Relaxed structures from a DFT study of an adatom of Ti on free-standing monolayer h-BN

They can include metastable forms and reference structures, such as a clean host or a free molecule. Learned potentials proposed many of the starting structures, and made any amorphous part.

A slab (B81N81Ti, charge +1, net moment 5 μB), relaxed in r2SCAN+rVV10:
163
Lattice="22.4948 0 0 -11.2474 19.4811 0 0 0 16" pbc="T T F"
B 0 0.02 7.001
B 2.508 0.005 7.006
B 5.001 0 7.005
B 7.499 0 7.014
B 9.998 0 7.02
B 12.497 0 7.019
B 14.996 0 7.008
B 17.494 0 6.998
B 19.987 0.005 7
N 2.5 1.445 6.998
N 5 1.443 7.01
N 7.499 1.443 7.015
N 9.998 1.443 7.019
N 12.497 1.443 7.017
N 14.996 1.443 7.01
N 17.495 1.443 7.003
N 19.995 1.445 6.993
N 0 1.458 6.96
B -1.251 2.172 6.978
B 1.251 2.172 6.981
B 3.751 2.166 7.006
B 6.249 2.165 7.014
B 8.748 2.165 7.017
B 11.248 2.165 7.018
B 13.747 2.165 7.014
B 16.246 2.165 7.008
B 18.744 2.166 7
N -1.251 3.613 6.987
N 1.251 3.613 6.989
N 3.75 3.609 7.006
N 6.249 3.608 7.015
N 8.748 3.608 7.017
N 11.247 3.608 7.016
N 13.747 3.608 7.014
N 16.246 3.608 7.01
N 18.745 3.609 7.002
B -2.501 4.332 7
B 0 4.333 6.994
B 2.501 4.332 7.004
B 5 4.33 7.013
B 7.499 4.329 7.016
B 9.998 4.329 7.016
B 12.497 4.329 7.015
B 14.996 4.329 7.013
B 17.495 4.33 7.009
N -2.5 5.774 7.012
N 0 5.775 7.009
N 2.5 5.774 7.014
N 4.999 5.773 7.017
N 7.499 5.772 7.016
N 9.998 5.772 7.014
N 12.497 5.772 7.013
N 14.996 5.772 7.014
N 17.496 5.773 7.014
B -3.75 6.495 7.017
B -1.25 6.495 7.017
B 1.25 6.495 7.018
B 3.75 6.495 7.02
B 6.249 6.494 7.018
B 8.748 6.494 7.015
B 11.247 6.494 7.013
B 13.747 6.493 7.013
B 16.246 6.494 7.016
N -3.749 7.937 7.025
N -1.25 7.938 7.028
N 1.25 7.938 7.029
N 3.749 7.937 7.026
N 6.249 7.937 7.019
N 8.748 7.936 7.012
N 11.247 7.936 7.01
N 13.747 7.936 7.012
N 16.246 7.937 7.018
B -4.999 8.658 7.023
B -2.5 8.659 7.031
B 0 8.659 7.033
B 2.5 8.659 7.031
B 4.999 8.658 7.023
B 7.498 8.658 7.014
B 9.998 8.658 7.009
B 12.497 8.658 7.009
B 14.997 8.658 7.014
N -4.998 10.101 7.023
N -2.499 10.101 7.035
N 0 10.102 7.04
N 2.499 10.101 7.035
N 4.998 10.101 7.022
N 7.498 10.1 7.009
N 9.998 10.101 7.004
N 12.497 10.101 7.004
N 14.997 10.1 7.01
B -6.248 10.822 7.014
B -3.749 10.822 7.03
B -1.249 10.823 7.04
B 1.25 10.823 7.039
B 3.749 10.822 7.028
B 6.248 10.822 7.013
B 8.748 10.822 7.003
B 11.247 10.822 7.002
B 13.747 10.822 7.004
N -6.247 12.264 7.008
N -3.748 12.265 7.027
N -1.249 12.265 7.04
N 1.249 12.265 7.039
N 3.748 12.265 7.025
N 6.247 12.264 7.005
N 8.747 12.264 6.994
N 11.247 12.265 6.997
N 13.748 12.264 6.996
B -7.496 12.985 6.996
B -4.997 12.986 7.014
B -2.499 12.987 7.033
B 0 12.987 7.04
B 2.499 12.987 7.031
B 4.997 12.986 7.011
B 7.496 12.985 6.993
B 9.997 12.985 6.993
B 12.498 12.985 6.994
N -7.494 14.426 6.983
N -4.996 14.429 7.007
N -2.498 14.43 7.029
N 0 14.43 7.036
N 2.498 14.43 7.026
N 4.996 14.429 7.002
N 7.494 14.426 6.978
N 9.996 14.429 6.986
N 12.499 14.429 6.988
B -8.742 15.147 6.975
B -6.245 15.15 6.991
B 6.245 15.15 6.985
B 8.742 15.147 6.97
B 11.248 15.142 6.996
B -3.747 15.151 7.017
B -1.249 15.152 7.032
B 1.249 15.152 7.03
B 3.748 15.151 7.012
N -8.734 16.587 6.957
N -6.243 16.593 6.987
N -3.747 16.594 7.014
N -1.249 16.595 7.027
N 1.249 16.595 7.026
N 3.747 16.594 7.008
N 6.243 16.593 6.98
N 8.735 16.587 6.951
N 11.248 16.594 7.001
B -9.98 17.306 6.999
B -7.491 17.314 6.979
B -4.995 17.316 7.003
B -2.498 17.316 7.021
B 0 17.317 7.026
B 2.498 17.316 7.017
B 4.996 17.316 6.996
B 7.491 17.314 6.973
B 9.981 17.307 6.996
N -9.997 18.76 7.008
N -7.496 18.759 6.998
N -4.997 18.759 7.006
N -2.498 18.76 7.019
N 0 18.76 7.022
N 2.499 18.76 7.015
N 4.997 18.759 6.999
N 7.496 18.759 6.99
N 9.997 18.76 7.003
Ti 11.249 18.029 9.049

A slab (B81N81Ti, charge +2, net moment 2 μB), relaxed in HSE06:
163
Lattice="22.4557 0 0 -11.2278 19.4472 0 0 0 16" pbc="T T F"
B 7.496 0.005 7.026
B 9.983 0.003 6.999
B 12.472 0.004 6.999
B 14.959 0.006 7.027
N 7.487 1.442 7.028
N 9.981 1.442 7.001
N 12.474 1.442 7.002
N 14.968 1.442 7.032
B 6.25 2.168 7.044
B 8.739 2.165 7.009
B 11.228 2.164 6.999
B 13.716 2.165 7.013
N 1.25 3.601 7.047
N 3.745 3.601 7.049
N 6.24 3.602 7.027
N 8.734 3.602 7.005
N 11.228 3.602 6.998
N 13.721 3.602 7.01
N 16.215 3.602 7.036
B 0 4.332 7.029
B 2.505 4.332 7.033
B 5 4.328 7.025
B 7.492 4.324 7.008
B 9.982 4.323 6.998
B 12.473 4.323 7.001
B 14.963 4.325 7.015
B 17.455 4.328 7.035
B 19.951 4.332 7.043
N -2.497 5.761 7.015
N 0 5.759 7.005
N 2.497 5.761 7.007
N 4.992 5.762 7.005
N 7.487 5.762 6.999
N 9.981 5.761 6.997
N 12.475 5.762 7
N 14.969 5.762 7.007
N 17.463 5.762 7.014
B -1.25 6.487 6.999
B 1.25 6.487 6.995
B 3.748 6.486 6.997
B 6.242 6.483 6.996
B 8.735 6.48 6.996
B 11.228 6.479 6.999
B 13.72 6.481 7.002
B 16.213 6.483 7.005
B 18.708 6.486 7.006
N -3.744 7.922 6.992
N -1.248 7.921 6.984
N 1.248 7.921 6.98
N 3.744 7.922 6.984
N 6.239 7.922 6.99
N 8.734 7.921 6.999
N 11.228 7.921 7.006
N 13.722 7.921 7.005
N 16.217 7.922 6.999
B -2.497 8.644 6.982
B 0 8.644 6.975
B 2.497 8.644 6.977
B 4.992 8.642 6.984
B 7.487 8.638 6.995
B 9.981 8.635 7.008
B 12.475 8.635 7.012
B 14.969 8.638 7.004
B 17.463 8.642 6.993
N -4.991 10.083 6.991
N -2.496 10.083 6.976
N 0 10.083 6.968
N 2.496 10.083 6.97
N 4.992 10.083 6.982
N 7.487 10.082 7.002
N 9.981 10.08 7.027
N 12.475 10.08 7.031
N 14.969 10.082 7.012
B -3.743 10.802 6.982
B -1.247 10.804 6.969
B 1.248 10.804 6.966
B 3.743 10.802 6.974
B 6.237 10.797 6.993
B 8.732 10.791 7.022
B 11.228 10.788 7.046
B 13.724 10.792 7.031
B 16.219 10.797 7.004
N -6.239 12.243 7.014
N -3.744 12.245 6.983
N -1.248 12.245 6.969
N 1.249 12.245 6.966
N 3.745 12.245 6.975
N 6.24 12.243 7
N 8.734 12.242 7.044
B -4.987 12.96 6.998
B -2.494 12.964 6.976
B 0 12.965 6.967
B 2.494 12.964 6.97
B 4.988 12.96 6.986
B 7.482 12.951 7.025
B 14.975 12.951 7.041
N -4.992 14.406 7.005
N -2.496 14.406 6.981
N 0 14.406 6.972
N 2.497 14.407 6.976
N 4.994 14.407 6.992
N 7.488 14.404 7.034
B -6.229 15.12 7.029
B -3.738 15.125 6.996
B -1.246 15.126 6.978
B 1.246 15.127 6.976
B 3.738 15.126 6.988
B 6.229 15.121 7.014
N -6.237 16.568 7.048
N -3.742 16.568 7.009
N -1.247 16.568 6.986
N 1.248 16.568 6.984
N 3.743 16.568 7.003
N 6.238 16.569 7.037
B -4.976 17.289 7.035
B -2.489 17.289 6.999
B 0 17.289 6.986
B 2.489 17.289 6.997
B 4.976 17.29 7.029
N -2.494 18.729 7.007
N 0 18.728 6.993
N 2.494 18.729 7.006
N 4.988 18.729 7.05
B 0.002 0.047 7.121
B 5.011 0.009 7.088
B 17.444 0.011 7.093
N -0.001 1.446 7.083
N 2.497 1.44 7.139
N 4.993 1.442 7.083
N 17.462 1.443 7.092
B 1.262 2.183 7.081
B 3.761 2.174 7.087
B 16.205 2.168 7.051
B 18.693 2.174 7.1
B 21.193 2.183 7.093
N -1.25 3.601 7.055
N 18.71 3.602 7.06
N 11.228 12.24 7.086
N 13.722 12.241 7.057
B 9.979 12.941 7.086
B 12.478 12.941 7.095
N -7.487 14.403 7.054
N 9.982 14.403 7.137
B -8.721 15.101 7.091
B 8.723 15.1 7.07
N -8.728 16.562 7.084
N 8.73 16.565 7.063
B -9.938 17.264 7.121
B -7.459 17.288 7.083
B 7.458 17.29 7.074
B 9.94 17.263 7.104
N -7.484 18.728 7.141
N -4.989 18.729 7.05
N 7.484 18.729 7.144
B 2.534 0.022 7.191
B 19.92 0.024 7.208
N 19.958 1.441 7.156
N 12.475 14.403 7.152
B 11.228 15.079 7.202
N 11.227 16.577 7.307
N -9.991 18.72 7.285
N 9.989 18.721 7.314
Ti 11.223 18.001 9.034

A slab (B81N81Ti, charge +1, net moment 3 μB), relaxed in HSE06:
163
Lattice="22.4557 0 0 -11.2278 19.4472 0 0 0 16" pbc="T T F"
B 5.001 0.005 7.033
B 7.491 0.003 7.003
B 9.982 0.002 6.991
B 12.474 0.002 6.991
B 14.965 0.003 7.002
B 17.455 0.005 7.031
N 0 1.45 7.017
N 4.992 1.441 7.034
N 7.486 1.441 7.009
N 9.981 1.441 6.997
N 12.475 1.441 6.997
N 14.969 1.441 7.008
N 17.464 1.441 7.032
B -1.255 2.174 7.021
B 1.254 2.174 7.021
B 3.752 2.167 7.032
B 6.244 2.164 7.016
B 8.736 2.163 7.002
B 11.228 2.162 6.997
B 13.72 2.163 7.002
B 16.212 2.164 7.015
B 18.704 2.167 7.031
N -1.249 3.603 7.001
N 1.249 3.603 7.001
N 3.744 3.602 7.011
N 6.239 3.602 7.008
N 8.734 3.602 7.002
N 11.228 3.602 7
N 13.722 3.602 7.002
N 16.217 3.602 7.008
N 18.711 3.602 7.01
B -2.5 4.327 6.997
B 0 4.328 6.988
B 2.5 4.327 6.997
B 4.995 4.325 7.002
B 7.489 4.323 7.001
B 9.981 4.322 7
B 12.474 4.322 7
B 14.967 4.323 7.002
B 17.461 4.325 7.002
N -2.496 5.762 6.983
N 0 5.762 6.976
N 2.496 5.762 6.983
N 4.991 5.762 6.991
N 7.486 5.762 6.996
N 9.981 5.762 6.999
N 12.475 5.762 7
N 14.97 5.762 6.997
N 17.464 5.762 6.991
B -3.745 6.484 6.982
B -1.249 6.485 6.973
B 1.249 6.485 6.973
B 3.745 6.484 6.981
B 6.24 6.483 6.99
B 8.734 6.482 6.996
B 11.228 6.481 6.999
B 13.722 6.482 6.997
B 16.216 6.483 6.99
N -3.743 7.923 6.973
N -1.248 7.922 6.964
N 1.248 7.922 6.964
N 3.743 7.923 6.973
N 6.238 7.922 6.985
N 8.733 7.922 6.996
N 11.228 7.922 7.001
N 13.722 7.922 6.997
N 16.217 7.922 6.986
B -4.991 8.643 6.976
B -2.496 8.644 6.965
B 0 8.644 6.96
B 2.496 8.644 6.965
B 4.991 8.643 6.976
B 7.486 8.641 6.989
B 9.981 8.639 7
B 12.475 8.639 7.001
B 14.97 8.641 6.99
N -4.991 10.083 6.973
N -2.496 10.083 6.96
N 0 10.083 6.955
N 2.495 10.083 6.96
N 4.991 10.083 6.972
N 7.486 10.083 6.99
N 9.98 10.082 7.007
N 12.475 10.082 7.007
N 14.97 10.083 6.991
B -6.237 10.801 6.981
B -3.743 10.803 6.965
B -1.248 10.804 6.956
B 1.247 10.804 6.956
B 3.742 10.803 6.964
B 6.237 10.801 6.98
B 8.732 10.798 7.001
B 11.228 10.797 7.014
B 13.723 10.798 7.002
N -6.238 12.243 6.983
N -3.743 12.244 6.964
N -1.248 12.245 6.956
N 1.248 12.245 6.955
N 3.743 12.244 6.964
N 6.238 12.243 6.982
N 8.733 12.243 7.009
N 11.228 12.243 7.032
N 13.722 12.243 7.01
B -7.483 12.958 6.997
B -4.989 12.962 6.973
B -2.494 12.964 6.96
B 0 12.965 6.956
B 2.494 12.964 6.959
B 4.988 12.962 6.972
B 7.483 12.957 6.996
B 9.979 12.953 7.031
B 12.476 12.953 7.031
N -7.485 14.403 7.001
N -4.99 14.405 6.976
N -2.495 14.406 6.965
N 0 14.406 6.961
N 2.495 14.406 6.964
N 4.99 14.405 6.975
N 7.485 14.403 6.999
B -8.725 15.113 7.021
B -6.232 15.122 6.989
B -3.74 15.125 6.973
B -1.247 15.126 6.965
B 1.247 15.126 6.965
B 3.74 15.125 6.972
B 6.232 15.122 6.987
B 8.725 15.113 7.019
N -8.725 16.561 7.018
N -6.236 16.567 7.002
N -3.742 16.567 6.984
N -1.247 16.567 6.974
N 1.247 16.567 6.973
N 3.742 16.567 6.982
N 6.235 16.567 7
N 8.725 16.561 7.016
B -7.471 17.286 7.022
B -4.983 17.288 6.998
B -2.492 17.288 6.982
B 0 17.288 6.977
B 2.492 17.288 6.981
B 4.983 17.288 6.997
B 7.471 17.286 7.02
N -4.989 18.728 7.011
N -2.494 18.728 6.992
N 0 18.728 6.986
N 2.494 18.728 6.991
N 4.989 18.728 7.01
B 0 0.03 7.054
B 2.516 0.012 7.092
B 19.94 0.012 7.091
N 2.496 1.441 7.058
N 19.96 1.441 7.057
N 9.981 14.404 7.056
N 12.475 14.404 7.057
B 11.228 15.102 7.09
N 11.228 16.573 7.143
B -9.955 17.272 7.054
B 9.955 17.272 7.054
N -9.986 18.724 7.144
N -7.485 18.728 7.059
N 7.485 18.728 7.057
N 9.986 18.724 7.144
Ti 11.228 18.005 9.045

A slab (B81N81Ti, net moment 4 μB), relaxed in HSE06:
163
Lattice="22.4557 0 0 -11.2278 19.4472 0 0 0 16" pbc="T T F"
N 0 5.764 6.949
B 0 8.644 6.95
N 0 10.084 6.949
B -1.247 10.804 6.949
B 1.248 10.804 6.95
N -3.742 12.244 6.948
N -1.247 12.244 6.948
N 1.247 12.244 6.949
B -4.989 12.964 6.949
B -2.494 12.964 6.948
B 0 12.965 6.949
N -7.482 14.402 6.95
N -4.988 14.404 6.945
N -2.494 14.405 6.948
B -6.234 15.124 6.947
B -3.741 15.125 6.948
N -6.233 16.565 6.949
B 0 0.021 7.01
B 2.505 0.006 7.005
B 4.993 0.001 6.975
B 7.487 0 6.967
B 9.981 0 6.968
B 12.475 0 6.97
B 14.969 0 6.972
B 17.462 0.001 6.98
B 19.951 0.006 7.008
N 2.496 1.442 6.983
N 4.991 1.441 6.977
N 7.486 1.441 6.973
N 9.981 1.441 6.973
N 12.475 1.441 6.975
N 14.97 1.441 6.977
N 17.465 1.441 6.982
N 19.96 1.442 6.986
N 0 1.454 6.955
B -1.249 2.168 6.966
B 1.249 2.168 6.964
B 3.745 2.163 6.976
B 6.239 2.162 6.975
B 8.734 2.161 6.975
B 11.228 2.161 6.976
B 13.722 2.161 6.977
B 16.217 2.162 6.979
B 18.711 2.163 6.98
N -1.249 3.606 6.955
N 1.249 3.606 6.954
N 3.744 3.602 6.966
N 6.238 3.602 6.973
N 8.733 3.601 6.977
N 11.228 3.601 6.979
N 13.723 3.601 6.979
N 16.217 3.602 6.976
N 18.712 3.602 6.969
B -2.497 4.325 6.961
B 0 4.325 6.952
B 2.497 4.325 6.959
B 4.992 4.323 6.968
B 7.486 4.322 6.975
B 9.981 4.322 6.978
B 12.475 4.322 6.979
B 14.97 4.322 6.977
B 17.464 4.323 6.971
N -2.496 5.764 6.956
N 2.496 5.764 6.955
N 4.991 5.763 6.965
N 7.486 5.762 6.973
N 9.981 5.762 6.978
N 12.475 5.762 6.979
N 14.97 5.762 6.974
N 17.465 5.763 6.966
B -3.743 6.483 6.96
B -1.248 6.484 6.952
B 1.248 6.484 6.952
B 3.744 6.483 6.959
B 6.238 6.482 6.968
B 8.733 6.482 6.975
B 11.228 6.482 6.978
B 13.723 6.482 6.976
B 16.218 6.482 6.969
N -3.743 7.923 6.957
N -1.248 7.924 6.951
N 1.248 7.924 6.951
N 3.743 7.923 6.957
N 6.238 7.923 6.966
N 8.733 7.922 6.973
N 11.228 7.922 6.977
N 13.723 7.923 6.973
N 16.218 7.923 6.965
B -4.99 8.643 6.96
B -2.495 8.644 6.953
B 2.495 8.644 6.953
B 4.99 8.643 6.96
B 7.485 8.642 6.969
B 9.98 8.642 6.975
B 12.475 8.642 6.975
B 14.97 8.642 6.968
N -4.99 10.083 6.956
N -2.495 10.084 6.95
N 2.495 10.084 6.951
N 4.99 10.083 6.957
N 7.485 10.083 6.965
N 9.98 10.083 6.974
N 12.476 10.083 6.973
N 14.971 10.083 6.964
B -6.237 10.803 6.958
B -3.742 10.803 6.952
B 3.742 10.803 6.953
B 6.237 10.803 6.96
B 8.733 10.802 6.969
B 11.228 10.802 6.976
B 13.723 10.802 6.968
N -6.236 12.243 6.953
N 3.742 12.244 6.951
N 6.237 12.243 6.956
N 8.732 12.243 6.967
N 11.228 12.243 6.978
N 13.724 12.243 6.965
B -7.483 12.962 6.956
B 2.495 12.964 6.95
B 4.989 12.964 6.952
B 7.484 12.962 6.96
B 9.98 12.961 6.977
B 12.476 12.961 6.975
N 0 14.405 6.951
N 2.494 14.405 6.951
N 4.988 14.404 6.95
N 7.482 14.402 6.955
N 9.979 14.404 6.983
N 12.477 14.404 6.981
B -8.727 15.12 6.961
B -1.247 15.125 6.952
B 1.247 15.125 6.953
B 3.741 15.125 6.953
B 6.235 15.124 6.953
B 8.727 15.12 6.965
B 11.228 15.114 7.005
N -8.721 16.559 6.951
N -3.741 16.566 6.952
N -1.247 16.566 6.956
N 1.247 16.566 6.957
N 3.741 16.566 6.957
N 6.233 16.565 6.956
N 8.721 16.559 6.956
N 11.228 16.567 7.03
B -9.962 17.276 7.008
B -7.478 17.284 6.96
B -4.986 17.286 6.956
B -2.494 17.286 6.957
B 0 17.287 6.96
B 2.494 17.286 6.961
B 4.987 17.286 6.962
B 7.478 17.284 6.966
B 9.963 17.276 7.011
N -9.981 18.727 7.03
N -7.483 18.727 6.981
N -4.989 18.727 6.964
N -2.494 18.727 6.963
N 0 18.727 6.966
N 2.494 18.727 6.967
N 4.989 18.727 6.97
N 7.483 18.727 6.986
N 9.981 18.727 7.033
Ti 11.235 18.002 9.054

A slab (B81N81Ti, charge -1, net moment 3 μB), relaxed in r2SCAN+rVV10:
163
Lattice="22.4948 0 0 -11.2474 19.4811 0 0 0 16" pbc="T T F"
N 0 1.458 6.934
B -1.249 2.169 6.95
N -1.251 3.613 6.945
N 1.251 3.613 6.945
B 0 4.33 6.945
N 0 5.775 6.946
B -1.249 6.494 6.949
B 1.25 6.494 6.949
N -1.249 7.938 6.948
N 1.25 7.938 6.948
B 0 8.658 6.948
N -2.499 10.101 6.95
N 0 10.102 6.947
N 2.499 10.101 6.949
B -1.249 10.823 6.949
B 1.25 10.823 6.948
N -3.748 12.265 6.95
N -1.249 12.265 6.948
N 1.25 12.265 6.948
N 3.748 12.265 6.948
B -2.499 12.987 6.95
B 0 12.987 6.949
B 2.5 12.987 6.948
B 4.999 12.987 6.948
N -7.494 14.427 6.947
N -4.996 14.429 6.948
N 2.498 14.429 6.949
N 4.996 14.429 6.945
N 7.494 14.427 6.945
B 8.744 15.15 6.95
B -6.247 15.151 6.947
B 3.749 15.151 6.949
B 6.248 15.151 6.945
N -8.735 16.587 6.935
N -6.243 16.593 6.947
N 6.244 16.593 6.945
N 8.735 16.587 6.934
B 7.495 17.314 6.95
B 0 0.018 6.994
B 2.505 0.003 6.985
B 4.998 -0.001 6.971
B 7.497 -0.001 6.967
B 9.998 -0.001 6.965
B 12.498 -0.001 6.964
B 14.998 -0.001 6.965
B 17.497 -0.001 6.969
B 19.99 0.003 6.984
N 2.5 1.445 6.969
N 5 1.443 6.974
N 7.499 1.443 6.97
N 9.998 1.443 6.968
N 12.497 1.443 6.968
N 14.996 1.443 6.969
N 17.496 1.443 6.972
N 19.995 1.445 6.967
B 1.25 2.169 6.95
B 3.748 2.164 6.97
B 6.247 2.163 6.972
B 8.747 2.164 6.971
B 11.248 2.164 6.969
B 13.748 2.164 6.969
B 16.248 2.163 6.971
B 18.747 2.164 6.969
N 3.75 3.609 6.962
N 6.249 3.608 6.97
N 8.748 3.607 6.971
N 11.248 3.607 6.971
N 13.747 3.607 6.97
N 16.246 3.608 6.968
N 18.745 3.609 6.961
B -2.499 4.33 6.954
B 2.499 4.33 6.954
B 4.998 4.328 6.965
B 7.497 4.328 6.97
B 9.998 4.329 6.971
B 12.498 4.329 6.971
B 14.998 4.328 6.969
B 17.497 4.328 6.964
N -2.5 5.774 6.952
N 2.5 5.774 6.952
N 4.999 5.773 6.961
N 7.498 5.772 6.967
N 9.998 5.772 6.97
N 12.497 5.772 6.97
N 14.997 5.772 6.967
N 17.496 5.773 6.961
B -3.749 6.494 6.956
B 3.749 6.494 6.956
B 6.248 6.493 6.964
B 8.748 6.494 6.969
B 11.248 6.494 6.971
B 13.748 6.494 6.969
B 16.247 6.493 6.964
N -3.749 7.937 6.954
N 3.749 7.937 6.954
N 6.249 7.937 6.961
N 8.748 7.937 6.967
N 11.248 7.937 6.97
N 13.747 7.937 6.967
N 16.247 7.937 6.961
B -4.998 8.658 6.957
B -2.499 8.658 6.951
B 2.499 8.658 6.951
B 4.999 8.658 6.957
B 7.498 8.659 6.963
B 9.998 8.659 6.969
B 12.497 8.659 6.969
B 14.997 8.659 6.964
N -4.998 10.101 6.955
N 4.998 10.101 6.954
N 7.498 10.101 6.96
N 9.998 10.101 6.968
N 12.498 10.101 6.969
N 14.997 10.101 6.962
B -6.248 10.823 6.957
B -3.749 10.823 6.952
B 3.749 10.823 6.951
B 6.248 10.823 6.956
B 8.748 10.824 6.964
B 11.248 10.825 6.971
B 13.747 10.824 6.965
N -6.246 12.264 6.954
N 6.247 12.264 6.951
N 8.747 12.265 6.961
N 11.248 12.265 6.972
N 13.748 12.265 6.962
B -7.497 12.987 6.955
B -4.998 12.987 6.951
B 7.498 12.987 6.954
B 9.998 12.989 6.969
B 12.498 12.989 6.97
N -2.498 14.429 6.95
N 0 14.43 6.95
N 9.996 14.429 6.968
N 12.499 14.429 6.969
B -8.744 15.15 6.951
B 11.248 15.146 6.985
B -3.749 15.151 6.951
B -1.249 15.151 6.953
B 1.25 15.151 6.952
N -3.747 16.594 6.954
N -1.249 16.594 6.956
N 1.249 16.594 6.955
N 3.747 16.594 6.952
N 11.248 16.594 6.989
B -9.982 17.307 6.995
B -7.494 17.314 6.952
B -4.998 17.316 6.956
B -2.499 17.316 6.958
B 0 17.316 6.958
B 2.5 17.316 6.957
B 4.998 17.316 6.954
B 9.982 17.307 6.994
N -9.997 18.76 6.99
N -7.496 18.759 6.97
N -4.997 18.759 6.963
N -2.498 18.759 6.963
N 0 18.759 6.962
N 2.499 18.759 6.961
N 4.998 18.759 6.961
N 7.496 18.759 6.967
N 9.997 18.76 6.988
Ti 11.248 18.037 9.066

A slab (B81N81Ti, charge -1, net moment 3 μB), relaxed in HSE06:
163
Lattice="22.4557 0 0 -11.2278 19.4472 0 0 0 16" pbc="T T F"
B 4.988 -0.001 6.926
B 7.484 -0.001 6.917
B 9.98 -0.001 6.915
B 12.476 -0.001 6.915
B 14.972 -0.001 6.917
B 17.468 -0.002 6.926
N 2.496 1.443 6.931
N 4.991 1.441 6.926
N 7.486 1.44 6.92
N 9.981 1.44 6.919
N 12.475 1.44 6.918
N 14.97 1.44 6.92
N 17.465 1.441 6.926
N 19.96 1.443 6.931
N 0 1.454 6.912
B -1.246 2.163 6.919
B 1.246 2.163 6.919
B 3.74 2.16 6.926
B 6.236 2.159 6.923
B 8.732 2.16 6.921
B 11.228 2.16 6.92
B 13.724 2.16 6.92
B 16.22 2.159 6.923
B 18.715 2.16 6.927
N -1.248 3.606 6.906
N 1.249 3.606 6.906
N 3.743 3.603 6.915
N 6.238 3.602 6.92
N 8.733 3.601 6.921
N 11.228 3.601 6.922
N 13.723 3.601 6.921
N 16.218 3.602 6.92
N 18.713 3.603 6.916
B -2.494 4.322 6.91
B 0 4.322 6.905
B 2.494 4.322 6.91
B 4.989 4.321 6.917
B 7.484 4.321 6.921
B 9.98 4.321 6.922
B 12.476 4.321 6.922
B 14.972 4.321 6.921
B 17.467 4.321 6.917
N -2.495 5.764 6.905
N 0 5.765 6.901
N 2.495 5.764 6.905
N 4.99 5.763 6.912
N 7.485 5.762 6.918
N 9.98 5.762 6.922
N 12.476 5.762 6.922
N 14.971 5.762 6.918
N 17.466 5.763 6.912
B -3.742 6.482 6.909
B -1.247 6.482 6.903
B 1.247 6.482 6.903
B 3.742 6.482 6.908
B 6.237 6.482 6.915
B 8.732 6.483 6.92
B 11.228 6.483 6.922
B 13.724 6.483 6.92
B 16.219 6.482 6.915
N -3.742 7.924 6.906
N -1.247 7.924 6.901
N 1.248 7.924 6.901
N 3.742 7.924 6.905
N 6.237 7.923 6.912
N 8.733 7.923 6.918
N 11.228 7.923 6.921
N 13.723 7.923 6.918
N 16.218 7.923 6.912
B -4.99 8.643 6.909
B -2.495 8.643 6.903
B 0 8.643 6.901
B 2.495 8.643 6.903
B 4.99 8.643 6.908
B 7.485 8.644 6.915
B 9.98 8.645 6.921
B 12.476 8.645 6.921
B 14.971 8.644 6.915
N -4.989 10.083 6.906
N -2.495 10.084 6.902
N 0 10.084 6.9
N 2.495 10.084 6.901
N 4.989 10.083 6.905
N 7.485 10.083 6.912
N 9.98 10.084 6.92
N 12.476 10.084 6.92
N 14.971 10.083 6.913
B -6.237 10.805 6.909
B -3.742 10.804 6.904
B -1.247 10.804 6.901
B 1.247 10.804 6.9
B 3.742 10.804 6.903
B 6.237 10.804 6.908
B 8.733 10.806 6.916
B 11.228 10.807 6.923
B 13.723 10.806 6.918
N -6.236 12.243 6.906
N -3.741 12.244 6.902
N -1.247 12.244 6.9
N 1.247 12.244 6.899
N 3.741 12.244 6.9
N 6.236 12.243 6.904
N 8.732 12.244 6.915
N 11.228 12.244 6.927
N 13.724 12.244 6.916
B -7.485 12.965 6.911
B -4.99 12.965 6.904
B -2.495 12.965 6.901
B 0 12.965 6.901
B 2.495 12.965 6.9
B 4.99 12.965 6.902
B 7.485 12.965 6.909
B 9.98 12.968 6.927
B 12.475 12.968 6.928
N -7.481 14.402 6.907
N -4.988 14.404 6.901
N -2.494 14.405 6.902
N 0 14.405 6.901
N 2.494 14.405 6.9
N 4.988 14.404 6.899
N 7.481 14.402 6.904
N 9.979 14.404 6.932
N 12.477 14.404 6.933
B -8.73 15.125 6.92
B -6.237 15.125 6.906
B -3.743 15.125 6.903
B -1.248 15.125 6.904
B 1.248 15.125 6.903
B 3.743 15.125 6.902
B 6.237 15.125 6.904
B 8.73 15.125 6.918
N -8.72 16.559 6.913
N -6.233 16.564 6.906
N -3.74 16.565 6.906
N -1.247 16.566 6.906
N 1.247 16.566 6.906
N 3.74 16.565 6.904
N 6.233 16.564 6.905
N 8.721 16.559 6.911
B -7.483 17.284 6.919
B -4.99 17.286 6.911
B -2.495 17.286 6.909
B 0 17.286 6.909
B 2.495 17.286 6.908
B 4.99 17.286 6.909
B 7.483 17.284 6.917
N -7.483 18.726 6.931
N -4.989 18.727 6.916
N -2.494 18.727 6.913
N 0 18.727 6.912
N 2.495 18.727 6.912
N 4.989 18.726 6.915
N 7.483 18.726 6.931
B 0 0.015 6.986
B 2.498 0.002 6.954
B 19.958 0.002 6.954
B 11.228 15.122 6.955
N 11.228 16.565 6.973
B -9.967 17.279 6.988
B 9.967 17.279 6.988
N -9.979 18.728 6.971
N 9.979 18.728 6.971
Ti 11.225 17.997 9.101
